Relaxed structures from a DFT study of vanadium (V, which isn't a vacancy) on In's site in In2O3 (Ia-3)

They can include metastable forms and reference structures, such as a clean host or a free molecule. Learned potentials proposed many of the starting structures, and made any amorphous part.

A periodic cell (In63O96V, net moment 2 μB), relaxed in DD-r2SCAN (23.2% exact exchange):
160
Lattice="-10.079 0 10.079 -10.079 0 -10.079 0 -10.079 -10.079" pbc="T T T"
In -10.444 -10.065 -17.663
O -8.899 -8.975 -16.683
O -11.644 -8.887 -16.228
In -10.083 -7.562 -15.464
In -7.56 -9.738 -15.118
O -13.563 -8.888 -14.009
O -8.972 -8.523 -13.931
O -11.185 -6.596 -13.931
O -6.221 -8.975 -13.553
In -4.676 -10.065 -12.573
In -12.6 -7.557 -12.598
In -7.557 -7.56 -12.6
In -10.422 -5.036 -12.599
O -11.267 -8.972 -11.638
O -8.888 -6.146 -11.636
O -14.012 -8.52 -11.266
O -6.135 -6.606 -11.272
O -11.185 -3.477 -11.266
O -8.519 -8.891 -11.182
O -3.875 -8.555 -11.231
O -11.638 -6.223 -11.184
In -10.078 -7.558 -10.421
V -2.52 -9.752 -10.079
In -12.599 -9.737 -10.079
In -7.555 -5.383 -10.077
In -12.599 -4.691 -10.079
In -5.018 -7.577 -9.755
In -15.121 -7.558 -9.736
In -10.095 -2.498 -9.738
O -16.68 -8.891 -8.975
O -6.576 -8.891 -8.976
O -13.561 -6.223 -8.973
O -3.488 -6.235 -8.974
O -8.528 -3.849 -8.977
O -11.681 -1.124 -9.027
O -1.166 -8.555 -8.926
O -11.186 -8.52 -8.891
O -8.972 -6.599 -8.888
O -14.013 -3.477 -8.891
O -3.783 -9.049 -8.616
O -13.932 -8.972 -8.519
O -6.223 -6.154 -8.528
O -16.311 -6.146 -8.521
O -11.27 -3.907 -8.522
O -8.906 -1.106 -8.524
In -17.642 -7.56 -7.557
In -12.599 -7.557 -7.559
In -7.551 -7.561 -7.56
In -2.525 -7.577 -7.581
In -14.777 -5.036 -7.558
In -9.74 -5.035 -7.563
In -4.701 -5.045 -7.559
In -12.607 -2.493 -7.578
In -7.565 -2.521 -7.561
O -8.885 -8.973 -6.594
O -1.194 -6.153 -6.605
O -11.268 -6.14 -6.596
O -16.309 -3.935 -6.596
O -6.23 -3.934 -6.596
O -13.93 -1.097 -6.593
O -16.227 -8.523 -6.226
O -6.13 -8.53 -6.239
O -14.013 -6.596 -6.226
O -3.931 -6.61 -6.237
O -8.975 -3.483 -6.229
O -11.187 -1.552 -6.246
O -11.635 -8.888 -6.148
O -18.603 -6.229 -6.143
O -8.521 -6.23 -6.146
O -3.485 -3.853 -6.144
O -13.559 -3.844 -6.15
O -6.599 -1.191 -6.146
In -10.079 -7.559 -5.379
In -15.118 -2.519 -5.382
In -5.039 -2.518 -5.373
In -7.56 -9.745 -5.039
In -12.603 -5.382 -5.035
In -2.517 -5.382 -5.043
In -17.639 -4.699 -5.039
In -7.56 -4.699 -5.039
In -12.597 -0.339 -5.039
In -15.116 -7.562 -4.693
In -5.041 -7.559 -4.699
In -10.081 -2.518 -4.705
O -13.554 -8.887 -3.93
O -16.675 -6.229 -3.935
O -6.599 -6.23 -3.932
O -11.634 -3.853 -3.934
O -1.561 -3.844 -3.928
O -14.011 -1.556 -3.85
O -8.52 -1.191 -3.932
O -8.99 -8.53 -3.839
O -11.189 -6.61 -3.841
O -16.223 -3.482 -3.85
O -6.145 -3.483 -3.849
O -3.932 -1.552 -3.832
O -6.235 -8.973 -3.484
O -13.926 -6.153 -3.473
O -3.852 -6.14 -3.482
O -18.969 -3.935 -3.482
O -8.89 -3.934 -3.482
O -11.266 -1.107 -3.488
In -12.595 -7.577 -2.497
In -7.568 -7.561 -2.518
In -15.457 -5.041 -2.521
In -10.419 -5.045 -2.519
In -5.38 -5.035 -2.515
In -17.639 -2.519 -2.521
In -12.598 -2.521 -2.52
In -7.555 -2.521 -2.517
In -2.513 -2.493 -2.5
In -14.779 0.001 -2.52
In -9.735 -0.001 -2.52
O -13.927 -3.934 -1.556
O -3.849 -3.907 -1.556
O -16.309 -1.104 -1.556
O -6.214 -1.106 -1.554
O -11.336 -9.049 -1.462
O -8.896 -6.154 -1.55
O -6.148 -6.599 -1.19
O -11.184 -3.485 -1.189
O -19.051 -1.559 -1.189
O -8.968 -1.557 -1.188
O -8.544 -8.891 -1.103
O -11.632 -6.235 -1.104
O -16.674 -3.853 -1.107
O -6.592 -3.849 -1.101
O -13.561 -1.189 -1.106
O -3.439 -1.124 -1.051
In -10.102 -7.577 -0.323
In -15.119 -2.521 -0.341
In -5.025 -2.498 -0.34
In -7.565 -5.383 -0.001
In -12.599 -4.703 0
In -17.644 -0.342 0
In -7.555 -0.342 0.001
In -10.079 -2.521 0.342
O -8.525 -3.853 1.108
O -11.638 -1.189 1.107
O -8.985 -6.606 1.194
O -14.015 -3.485 1.19
O -16.23 -1.557 1.189
O -6.147 -1.559 1.19
O -11.271 -3.934 1.557
O -8.89 -1.104 1.556
In -9.741 -5.041 2.522
In -12.601 -2.521 2.521
In -7.56 -2.519 2.522
In -15.463 -0.001 2.521
In -10.42 0.001 2.521
In -5.359 -0.001 2.499
O -13.933 -1.107 3.489
O -8.976 -3.482 3.851
O -11.188 -1.556 3.851
O -6.593 -1.189 3.929
In -12.601 -0.339 5.04
In -10.08 -2.519 5.383
O -8.527 -1.189 6.151
O -11.269 -1.097 6.594
In -9.761 -0.001 7.581

A periodic cell (In63O96V, charge +2), relaxed in r2SCAN:
160
Lattice="-10.1569 0 10.1569 -10.1569 0 -10.1569 0 -10.1569 -10.1569" pbc="T T T"
In -10.484 -10.112 -17.756
O -8.951 -9.027 -16.796
O -11.736 -8.943 -16.357
In -10.145 -7.599 -15.565
In -7.618 -9.814 -15.235
O -13.672 -8.951 -14.112
O -9.047 -8.59 -14.033
O -11.278 -6.64 -14.035
O -6.285 -9.027 -13.674
In -14.896 -10.153 -12.694
In -4.752 -10.112 -12.714
In -12.696 -7.612 -12.688
In -7.632 -7.605 -12.707
In -10.496 -5.078 -12.7
O -11.346 -9.039 -11.727
O -8.963 -6.193 -11.72
O -14.116 -8.586 -11.352
O -6.192 -6.645 -11.38
O -11.287 -3.481 -11.356
O -8.564 -8.957 -11.259
O -3.938 -8.627 -11.35
O -11.728 -6.254 -11.271
In -10.155 -7.618 -10.496
V -2.54 -9.955 -10.156
In -12.697 -9.818 -10.156
In -7.611 -5.427 -10.16
In -12.697 -4.718 -10.156
In -5.066 -7.608 -9.88
In -15.238 -7.618 -9.817
In -10.117 -2.568 -9.838
O -11.839 -1.047 -9.208
O -16.829 -8.957 -9.054
O -6.532 -8.969 -9.045
O -11.277 -8.586 -8.961
O -1.141 -8.627 -8.963
O -9.027 -6.657 -8.953
O -13.666 -6.254 -9.042
O -3.51 -6.342 -9.049
O -8.58 -3.892 -9.037
O -14.106 -3.481 -8.957
O -3.658 -9.301 -8.886
O -14.047 -9.039 -8.586
O -16.43 -6.192 -8.593
O -6.258 -6.212 -8.606
O -11.345 -3.878 -8.591
O -9.034 -1.13 -8.601
In -10.498 -10.153 -7.619
In -17.761 -7.605 -7.605
In -12.697 -7.612 -7.625
In -7.593 -7.617 -7.614
In -2.484 -7.597 -7.637
In -14.897 -5.078 -7.613
In -9.809 -5.078 -7.615
In -4.741 -5.093 -7.609
In -12.713 -2.541 -7.596
In -7.622 -2.542 -7.609
O -16.433 -3.957 -6.652
O -14.027 -1.079 -6.674
O -8.939 -9.039 -6.646
O -11.354 -6.176 -6.648
O -1.186 -6.184 -6.646
O -6.279 -3.969 -6.644
O -16.346 -8.59 -6.28
O -6.151 -8.607 -6.302
O -3.943 -6.687 -6.303
O -14.115 -6.64 -6.278
O -9.049 -3.505 -6.279
O -11.279 -1.546 -6.338
O -11.721 -8.951 -6.201
O -18.74 -6.268 -6.188
O -8.584 -6.282 -6.192
O -13.671 -3.868 -6.19
O -3.517 -3.89 -6.184
O -6.653 -1.199 -6.195
In -10.158 -7.618 -5.423
In -15.243 -2.535 -5.419
In -5.078 -2.538 -5.409
In -7.618 -9.819 -5.078
In -12.699 -5.424 -5.077
In -2.537 -5.424 -5.079
In -17.775 -4.727 -5.078
In -7.618 -4.737 -5.078
In -12.697 -0.325 -5.072
In -15.248 -7.599 -4.748
In -5.078 -7.618 -4.733
In -10.158 -2.538 -4.747
O -13.657 -8.943 -3.956
O -16.81 -6.268 -3.968
O -6.652 -6.282 -3.964
O -11.72 -3.89 -3.972
O -1.565 -3.868 -3.966
O -8.583 -1.199 -3.961
O -9.086 -8.607 -3.854
O -11.293 -6.687 -3.853
O -16.35 -3.501 -3.882
O -6.187 -3.505 -3.877
O -14.114 -1.563 -3.895
O -3.958 -1.546 -3.817
O -6.297 -9.039 -3.51
O -14.05 -6.184 -3.51
O -3.882 -6.176 -3.507
O -19.117 -3.957 -3.504
O -8.957 -3.969 -3.512
O -11.348 -1.123 -3.533
In -2.523 -2.541 -2.56
In -12.753 -7.598 -2.519
In -7.643 -7.617 -2.542
In -15.586 -5.063 -2.546
In -10.495 -5.093 -2.547
In -5.427 -5.078 -2.54
In -17.76 -2.539 -2.545
In -12.696 -2.548 -2.545
In -7.614 -2.542 -2.547
In -9.81 -0.002 -2.537
O -8.978 -6.212 -1.55
O -14.03 -3.974 -1.564
O -3.891 -3.878 -1.565
O -16.439 -1.101 -1.562
O -6.202 -1.13 -1.554
O -11.579 -9.301 -1.27
O -6.209 -6.657 -1.203
O -11.269 -3.538 -1.202
O -19.184 -1.581 -1.199
O -9.016 -1.57 -1.199
O -8.704 -8.969 -1.111
O -11.727 -6.342 -1.106
O -16.802 -3.877 -1.113
O -6.656 -3.892 -1.119
O -13.665 -1.205 -1.121
O -3.397 -1.047 -0.947
In -10.17 -7.608 -0.276
In -5.12 -2.568 -0.318
In -15.235 -2.541 -0.336
In -7.626 -5.427 0.004
In -12.697 -4.748 0
In -17.788 -0.339 0.001
In -7.605 -0.339 0
In -10.158 -2.541 0.337
O -8.591 -3.877 1.114
O -11.728 -1.205 1.122
O -9.044 -6.645 1.224
O -14.125 -3.539 1.203
O -16.377 -1.57 1.2
O -6.21 -1.581 1.2
O -11.363 -3.974 1.565
O -8.954 -1.101 1.563
In -9.808 -5.063 2.547
In -12.697 -2.548 2.546
In -7.633 -2.539 2.546
In -15.583 -0.002 2.538
In -5.418 -0.034 2.522
O -14.045 -1.123 3.534
O -9.043 -3.502 3.883
O -11.279 -1.563 3.896
O -6.644 -1.2 3.96
In -12.696 -0.325 5.073
In -10.15 -2.535 5.42
O -8.592 -1.2 6.198
O -11.366 -1.079 6.675
In -9.819 -0.034 7.636

A periodic cell (In63O96V, charge +1, net moment 1 μB), relaxed in r2SCAN:
160
Lattice="-10.1569 0 10.1569 -10.1569 0 -10.1569 0 -10.1569 -10.1569" pbc="T T T"
O -8.95 -9.028 -16.82
O -11.713 -8.925 -16.356
In -10.13 -7.602 -15.593
In -7.612 -9.815 -15.233
O -13.665 -8.958 -14.123
O -11.279 -6.641 -14.077
O -9.037 -8.582 -14.045
O -6.274 -9.046 -13.665
In -12.699 -7.619 -12.701
In -7.613 -7.626 -12.691
In -10.5 -5.08 -12.706
O -11.357 -9.04 -11.73
O -8.959 -6.185 -11.741
O -14.123 -8.589 -11.356
O -3.962 -8.585 -11.354
O -6.195 -6.647 -11.351
O -11.263 -3.513 -11.358
O -8.59 -8.96 -11.272
O -11.729 -6.276 -11.285
In -10.16 -7.616 -10.504
In -12.694 -9.824 -10.155
In -2.539 -9.813 -10.158
In -7.616 -5.421 -10.157
In -12.698 -4.739 -10.156
In -15.245 -7.623 -9.818
In -5.073 -7.618 -9.812
In -10.156 -2.54 -9.815
O -6.645 -8.96 -9.038
O -16.836 -8.938 -9.03
O -11.279 -8.598 -8.964
O -1.091 -8.583 -8.957
O -9.038 -6.65 -8.965
O -13.688 -6.277 -9.042
O -3.489 -6.272 -9.036
O -8.586 -3.882 -9.038
O -14.129 -3.513 -8.952
O -11.726 -1.193 -9.036
O -14.047 -9.045 -8.592
O -3.868 -9.034 -8.584
O -16.477 -6.189 -8.593
O -6.261 -6.193 -8.584
O -11.36 -3.961 -8.586
O -8.956 -1.121 -8.59
In -10.493 -10.152 -7.619
In -17.772 -7.596 -7.594
In -12.703 -7.62 -7.618
In -7.613 -7.614 -7.617
In -2.51 -7.605 -7.631
In -14.904 -5.078 -7.617
In -9.815 -5.078 -7.617
In -4.718 -5.078 -7.617
In -12.703 -2.537 -7.616
In -7.613 -2.543 -7.617
In -10.493 -0.005 -7.615
O -1.067 -6.105 -6.729
O -6.26 -3.963 -6.65
O -8.956 -9.035 -6.644
O -11.36 -6.196 -6.648
O -16.477 -3.967 -6.641
O -14.047 -1.111 -6.642
O -16.35 -8.583 -6.273
O -6.184 -8.588 -6.273
O -14.129 -6.644 -6.281
O -3.903 -6.648 -6.273
O -18.762 -6.24 -6.253
O -9.038 -3.507 -6.269
O -11.279 -1.559 -6.271
O -11.725 -8.964 -6.198
O -8.586 -6.274 -6.196
O -13.688 -3.879 -6.191
O -3.488 -3.884 -6.198
O -6.645 -1.196 -6.196
In -10.156 -7.617 -5.419
In -15.245 -2.533 -5.416
In -5.073 -2.538 -5.422
In -7.62 -9.813 -5.077
In -12.698 -5.418 -5.078
In -2.527 -5.416 -5.079
In -17.772 -4.78 -5.092
In -7.616 -4.735 -5.077
In -12.694 -0.332 -5.079
In -15.229 -7.624 -4.732
In -5.074 -7.615 -4.734
In -10.16 -2.541 -4.73
O -13.662 -8.96 -3.964
O -16.807 -6.292 -3.966
O -6.656 -6.28 -3.953
O -1.578 -3.882 -3.954
O -8.591 -1.197 -3.962
O -9.041 -8.589 -3.865
O -11.263 -6.643 -3.876
O -11.729 -3.88 -3.95
O -16.363 -3.522 -3.892
O -6.195 -3.51 -3.883
O -14.123 -1.568 -3.878
O -3.962 -1.572 -3.88
O -19.12 -3.968 -3.591
O -6.281 -9.041 -3.505
O -14.038 -6.194 -3.511
O -3.884 -6.192 -3.512
O -8.959 -3.972 -3.493
O -11.357 -1.117 -3.505
In -17.776 -2.537 -2.558
In -12.697 -7.62 -2.545
In -7.619 -7.619 -2.519
In -15.58 -5.081 -2.539
In -10.5 -5.077 -2.528
In -5.423 -5.076 -2.538
In -12.699 -2.538 -2.534
In -7.613 -2.531 -2.543
In -2.54 -2.536 -2.532
In -14.893 0 -2.539
In -9.815 0 -2.539
In -4.732 0 -2.539
O -11.357 -9.035 -1.565
O -14.04 -3.965 -1.565
O -3.881 -3.963 -1.565
O -16.438 -1.115 -1.573
O -6.274 -1.111 -1.57
O -8.963 -6.189 -1.486
O -6.206 -6.634 -1.185
O -11.279 -3.515 -1.158
O -19.198 -1.567 -1.212
O -9.037 -1.574 -1.189
O -8.606 -8.936 -1.079
O -11.734 -6.274 -1.123
O -16.812 -3.877 -1.125
O -6.65 -3.865 -1.111
O -13.665 -1.199 -1.111
O -3.505 -1.196 -1.113
In -10.182 -7.592 -0.324
In -15.231 -2.542 -0.343
In -5.072 -2.533 -0.345
In -7.615 -5.377 0.015
In -12.684 -4.741 0.001
In -17.776 -0.344 0
In -7.612 -0.342 -0.001
In -10.13 -2.555 0.359
O -11.713 -1.232 1.122
O -8.605 -3.917 1.176
O -14.06 -3.509 1.196
O -16.341 -1.568 1.196
O -6.193 -1.574 1.196
O -9.261 -6.43 1.368
O -8.95 -1.128 1.586
O -11.224 -4.053 1.651
V -9.858 -5.078 2.54
In -7.615 -2.56 2.517
In -15.578 0 2.544
In -5.421 0.001 2.536
In -12.667 -2.551 2.554
O -14.025 -1.123 3.507
O -9.262 -3.727 3.712
O -11.248 -1.574 3.879
O -6.679 -1.218 3.953
In -12.695 -0.343 5.08
In -10.182 -2.564 5.405
O -8.606 -1.22 6.159
O -11.358 -1.121 6.645
In -9.823 0 7.618

A periodic cell (In63O96V, net moment 2 μB), relaxed in r2SCAN:
160
Lattice="-10.1569 0 10.1569 -10.1569 0 -10.1569 0 -10.1569 -10.1569" pbc="T T T"
In -10.526 -10.142 -17.8
O -8.969 -9.043 -16.813
O -11.735 -8.957 -16.353
In -10.161 -7.62 -15.584
In -7.618 -9.813 -15.235
O -13.667 -8.958 -14.115
O -9.04 -8.588 -14.04
O -11.273 -6.647 -14.04
O -6.267 -9.043 -13.657
In -14.893 -10.156 -12.696
In -4.71 -10.142 -12.67
In -12.697 -7.615 -12.696
In -7.615 -7.619 -12.698
In -10.503 -5.075 -12.696
O -11.352 -9.04 -11.729
O -8.958 -6.196 -11.727
O -14.119 -8.585 -11.352
O -6.183 -6.658 -11.359
O -11.273 -3.502 -11.352
O -8.582 -8.961 -11.27
O -3.899 -8.624 -11.314
O -11.729 -6.27 -11.272
In -10.156 -7.616 -10.502
In -12.697 -9.811 -10.156
V -2.54 -9.83 -10.157
In -7.613 -5.426 -10.155
In -12.697 -4.726 -10.156
In -15.238 -7.616 -9.811
In -5.055 -7.635 -9.833
In -10.174 -2.517 -9.812
O -11.778 -1.127 -9.099
O -16.811 -8.961 -9.043
O -6.625 -8.961 -9.043
O -11.274 -8.584 -8.961
O -1.181 -8.624 -8.999
O -9.039 -6.652 -8.958
O -13.665 -6.27 -9.041
O -3.514 -6.282 -9.041
O -8.593 -3.881 -9.045
O -14.12 -3.503 -8.961
O -3.805 -9.123 -8.693
O -14.042 -9.04 -8.584
O -16.435 -6.196 -8.586
O -6.269 -6.204 -8.594
O -11.356 -3.934 -8.586
O -8.978 -1.117 -8.589
In -10.501 -10.156 -7.617
In -17.779 -7.619 -7.615
In -12.697 -7.615 -7.617
In -7.608 -7.619 -7.618
In -2.543 -7.636 -7.64
In -14.891 -5.075 -7.616
In -9.815 -5.074 -7.622
In -4.737 -5.084 -7.618
In -12.705 -2.511 -7.637
In -7.623 -2.541 -7.62
O -1.201 -6.202 -6.658
O -8.954 -9.04 -6.646
O -11.354 -6.189 -6.648
O -16.434 -3.963 -6.649
O -6.277 -3.963 -6.648
O -14.039 -1.105 -6.646
O -16.354 -8.588 -6.273
O -6.177 -8.596 -6.287
O -3.96 -6.663 -6.284
O -14.12 -6.647 -6.273
O -9.043 -3.509 -6.276
O -11.276 -1.565 -6.294
O -11.726 -8.958 -6.198
O -18.745 -6.275 -6.192
O -8.585 -6.277 -6.196
O -13.662 -3.874 -6.199
O -3.511 -3.885 -6.193
O -6.652 -1.199 -6.195
In -10.157 -7.617 -5.421
In -15.235 -2.538 -5.424
In -5.077 -2.538 -5.415
In -7.618 -9.82 -5.078
In -12.701 -5.424 -5.074
In -2.536 -5.424 -5.082
In -17.775 -4.734 -5.078
In -7.618 -4.735 -5.078
In -12.694 -0.341 -5.077
In -15.233 -7.62 -4.729
In -5.08 -7.617 -4.735
In -10.159 -2.538 -4.741
O -13.658 -8.957 -3.96
O -16.805 -6.275 -3.964
O -6.652 -6.277 -3.96
O -11.725 -3.885 -3.963
O -1.575 -3.874 -3.957
O -8.585 -1.199 -3.961
O -9.06 -8.596 -3.869
O -11.277 -6.663 -3.872
O -16.35 -3.507 -3.881
O -6.194 -3.509 -3.88
O -14.118 -1.569 -3.882
O -3.961 -1.565 -3.862
O -6.282 -9.04 -3.51
O -14.035 -6.202 -3.498
O -3.883 -6.189 -3.508
O -19.117 -3.963 -3.507
O -8.96 -3.963 -3.508
O -11.352 -1.118 -3.513
In -12.693 -7.636 -2.516
In -7.628 -7.619 -2.538
In -15.578 -5.08 -2.541
In -10.5 -5.084 -2.538
In -5.422 -5.074 -2.534
In -17.775 -2.538 -2.54
In -12.695 -2.541 -2.54
In -7.613 -2.541 -2.536
In -2.532 -2.511 -2.519
In -9.81 -0.001 -2.539
O -8.968 -6.205 -1.562
O -14.037 -3.962 -1.569
O -3.88 -3.934 -1.57
O -16.434 -1.113 -1.569
O -6.259 -1.117 -1.567
O -11.432 -9.123 -1.463
O -6.198 -6.652 -1.198
O -11.272 -3.511 -1.197
O -19.198 -1.573 -1.197
O -9.036 -1.571 -1.196
O -8.612 -8.961 -1.113
O -11.723 -6.282 -1.114
O -16.804 -3.884 -1.117
O -6.644 -3.881 -1.111
O -13.665 -1.196 -1.116
O -3.459 -1.127 -1.057
In -10.182 -7.635 -0.324
In -15.237 -2.54 -0.344
In -5.063 -2.517 -0.343
In -7.624 -5.426 -0.001
In -12.697 -4.738 0
In -17.782 -0.345 0
In -7.612 -0.345 0.001
In -10.157 -2.54 0.345
O -8.59 -3.884 1.118
O -11.729 -1.196 1.117
O -9.053 -6.658 1.203
O -14.121 -3.511 1.198
O -16.358 -1.571 1.197
O -6.196 -1.573 1.198
O -11.357 -3.962 1.57
O -8.96 -1.113 1.57
In -9.816 -5.08 2.542
In -12.698 -2.541 2.541
In -7.618 -2.538 2.541
In -15.584 -0.001 2.54
In -5.399 -0.001 2.515
O -14.042 -1.118 3.514
O -9.043 -3.507 3.882
O -11.276 -1.569 3.883
O -6.644 -1.196 3.957
In -12.699 -0.341 5.078
In -10.158 -2.538 5.425
O -8.593 -1.196 6.201
O -11.355 -1.105 6.647
In -9.838 -0.001 7.643
